Relaxed point defects in B4C (Cm)

Each is one defect in a periodic cell, named by the atoms that it adds and removes. Nearby atoms may have rearranged, and its site needn't be the most stable one. Unless it was free, the lattice is the bulk crystal's, which may come from another functional.

Fe in place of one C atom (B96C23Fe, charge +4, atomic moments summing to 3.7 μB), loosely relaxed in r2SCAN:
120
Lattice="-4.8624 0 8.8413 -8.7532 -5.5942 -0.0008 8.7532 -5.5942 0.0008" pbc="T T T"
B 0.895 -9.745 0.489
B 0.883 -7.036 0.512
B -3.513 -6.937 0.535
B 5.267 -6.948 0.51
B -3.51 -4.25 0.536
B 5.269 -4.24 0.508
B 0.877 -4.148 0.513
B 0.898 -1.444 0.489
B -1.983 -9.258 1.337
B -6.338 -6.511 1.296
B 2.381 -6.476 1.334
B -6.335 -4.674 1.298
B 2.376 -4.714 1.332
B -1.985 -1.933 1.335
B -0.554 -10.271 1.41
B -4.943 -7.516 1.42
B -2.025 -7.469 1.365
B 3.828 -7.479 1.419
B -0.557 -6.477 1.434
B -0.56 -4.703 1.431
B -4.94 -3.668 1.421
B -2.023 -3.724 1.37
B 3.831 -3.702 1.421
B -0.552 -0.918 1.411
B 0.965 -9.726 2.243
B 0.964 -1.457 2.238
B 0.951 -7.017 2.269
B 5.342 -6.963 2.262
B -3.514 -6.937 2.323
B -3.51 -4.247 2.321
B 0.948 -4.167 2.27
B 5.345 -4.225 2.261
B -6.905 -5.593 2.647
B -2.557 -8.371 2.799
B 1.822 -5.591 2.799
B -2.558 -2.814 2.799
B -4.338 -8.418 2.892
B -8.731 -5.59 2.873
B 0.02 -5.592 2.909
B -4.338 -2.769 2.891
C 1.084 -8.387 3.085
C 5.483 -5.593 3.078
C 1.087 -2.796 3.086
C -3.652 -5.593 3.245
B 4.131 -5.595 3.531
B -0.269 -8.346 3.563
B -0.267 -2.838 3.56
B -5.043 -5.601 3.93
C -1.605 -8.377 4.076
C 2.796 -5.593 4.064
C -1.602 -2.808 4.074
C -5.032 -8.462 4.368
B 1.974 -8.338 4.378
C -9.461 -5.592 4.364
B -2.542 -5.593 4.435
C -0.742 -5.59 4.364
B 6.322 -5.595 4.401
B 1.978 -2.849 4.379
C -5.035 -2.73 4.366
Fe -7.074 -5.598 4.612
B -1.546 -9.734 4.922
B -5.781 -7.083 4.933
B -1.571 -7.014 4.93
B 2.845 -6.924 4.934
B 2.848 -4.263 4.932
B -1.57 -4.171 4.93
B -5.783 -4.104 4.925
B -1.544 -1.452 4.919
B -0.049 -6.488 5.741
B -0.049 -4.698 5.74
B -2.965 -10.28 5.842
B -4.394 -9.31 5.75
B -7.311 -7.489 5.821
B -4.347 -7.499 5.794
B 1.384 -7.471 5.821
B -8.805 -6.489 5.756
B -8.807 -4.703 5.753
B -7.31 -3.698 5.816
B -4.352 -3.684 5.785
B 1.386 -3.716 5.825
B -4.399 -1.878 5.754
B -2.965 -0.907 5.842
B -2.969 -6.5 5.89
B -2.97 -4.682 5.888
B -1.457 -9.75 6.688
B -5.818 -6.972 6.711
B -1.457 -7.011 6.689
B 2.899 -6.969 6.685
B -5.819 -4.211 6.708
B -1.459 -4.172 6.69
B 2.908 -4.218 6.684
B -1.457 -1.438 6.686
B -4.963 -8.405 7.22
B -9.339 -5.593 7.216
B -0.585 -5.592 7.204
B -4.962 -2.783 7.216
B -6.771 -8.383 7.329
B -11.122 -5.594 7.311
B -2.376 -5.591 7.34
B -6.768 -2.806 7.33
C -1.324 -8.39 7.502
C -5.721 -5.591 7.503
C 3.043 -5.592 7.506
C -1.33 -2.795 7.504
B -2.668 -8.365 7.975
B -7.055 -5.59 8.041
B 1.697 -5.595 7.989
B -2.675 -2.822 7.973
C -4.009 -8.386 8.492
C -8.409 -5.593 8.505
C 0.364 -5.594 8.491
C -4.015 -2.799 8.491
C -7.504 -8.373 8.811
B -13.592 -5.594 8.821
C -11.846 -5.595 8.792
B -4.849 -5.593 8.823
C -3.122 -5.592 8.807
B -9.221 -2.793 8.823
C -7.5 -2.814 8.814
B -0.472 -2.801 8.824

Fe in place of one C atom (B96C23Fe, charge +3, atomic moments summing to 2.8 μB), loosely relaxed in r2SCAN:
120
Lattice="-4.8624 0 8.8413 -8.7532 -5.5942 -0.0008 8.7532 -5.5942 0.0008" pbc="T T T"
B -8.736 -5.595 0.004
B 0.877 -9.759 0.524
B 0.868 -7.038 0.512
B 5.257 -6.953 0.52
B -3.524 -6.945 0.541
B -3.524 -4.244 0.54
B 5.259 -4.237 0.517
B 0.864 -4.15 0.513
B 0.882 -1.432 0.523
B -6.348 -6.516 1.324
B 2.375 -6.493 1.331
B -6.344 -4.675 1.324
B 2.374 -4.697 1.329
B -1.989 -1.916 1.349
B -0.56 -10.282 1.444
B -1.99 -9.274 1.351
B -4.96 -7.516 1.41
B -2.025 -7.457 1.374
B 3.803 -7.46 1.412
B -0.586 -6.501 1.419
B -0.587 -4.688 1.418
B -4.959 -3.673 1.414
B -2.024 -3.732 1.376
B 3.803 -3.726 1.413
B -0.558 -0.909 1.444
B 0.967 -9.761 2.278
B -3.534 -6.951 2.322
B 0.936 -7.015 2.252
B 5.329 -6.96 2.262
B -3.531 -4.235 2.321
B 0.933 -4.175 2.254
B 5.329 -4.228 2.261
B 0.967 -1.429 2.271
B -2.579 -8.377 2.793
B -6.853 -5.602 2.766
B 1.81 -5.595 2.775
B -2.579 -2.809 2.794
B -4.362 -8.428 2.877
B -8.691 -5.596 2.923
B 0.012 -5.595 2.877
B -4.361 -2.763 2.88
C 1.064 -8.385 3.075
C 5.472 -5.594 3.092
C 1.062 -2.807 3.074
C -3.689 -5.594 3.214
B -0.289 -8.397 3.539
B 4.116 -5.596 3.519
B -0.29 -2.791 3.541
B -5.301 -5.588 3.714
C -1.619 -8.391 4.074
C 2.777 -5.595 4.055
C -1.62 -2.796 4.076
C -0.738 -5.592 4.347
C -5.071 -8.481 4.358
B 1.912 -8.35 4.382
B -11.169 -5.595 4.405
C -9.437 -5.596 4.39
B -2.547 -5.594 4.375
B 1.916 -2.842 4.379
C -5.071 -2.706 4.365
B -5.893 -7.072 4.829
B -5.883 -4.116 4.836
B -1.551 -9.749 4.936
B -1.563 -7.027 4.903
B 2.817 -6.925 4.921
B 2.822 -4.264 4.917
B -1.562 -4.162 4.905
B -1.551 -1.44 4.936
Fe -4.735 -5.591 5.571
B -4.401 -7.616 5.743
B -8.795 -6.495 5.746
B -0.064 -6.486 5.731
B -8.793 -4.7 5.744
B -0.062 -4.706 5.73
B -4.407 -3.57 5.749
B -4.411 -9.358 5.761
B -7.383 -7.482 5.802
B 1.366 -7.476 5.835
B -7.382 -3.706 5.806
B 1.37 -3.714 5.834
B -4.413 -1.826 5.769
B -2.971 -10.292 5.852
B -2.924 -6.523 5.881
B -2.924 -4.663 5.881
B -2.973 -0.893 5.853
B -1.466 -9.763 6.688
B -5.892 -7.014 6.694
B -1.455 -7.029 6.7
B 2.878 -6.948 6.692
B -5.893 -4.167 6.697
B -1.455 -4.159 6.703
B 2.888 -4.237 6.686
B -1.465 -1.425 6.689
B -4.987 -8.432 7.221
B -9.341 -5.595 7.203
B -0.587 -5.594 7.212
B -4.987 -2.754 7.226
B -6.812 -8.412 7.322
B -11.134 -5.594 7.326
B -6.807 -2.776 7.328
B -2.361 -5.593 7.369
C -1.343 -8.393 7.511
C -5.714 -5.592 7.487
C 3.032 -5.589 7.525
C -1.348 -2.795 7.512
B -2.68 -8.416 8.016
B -7.081 -5.593 7.975
B 1.696 -5.593 8.028
B -2.683 -2.774 8.019
C -4.033 -8.396 8.495
C -8.406 -5.593 8.506
C 0.351 -5.594 8.492
C -4.036 -2.788 8.496
C -7.513 -8.374 8.822
B -0.479 -8.386 8.836
C -11.86 -5.598 8.813
B -4.856 -5.594 8.833
C -3.128 -5.593 8.815
C -7.511 -2.812 8.825
B -0.48 -2.804 8.835
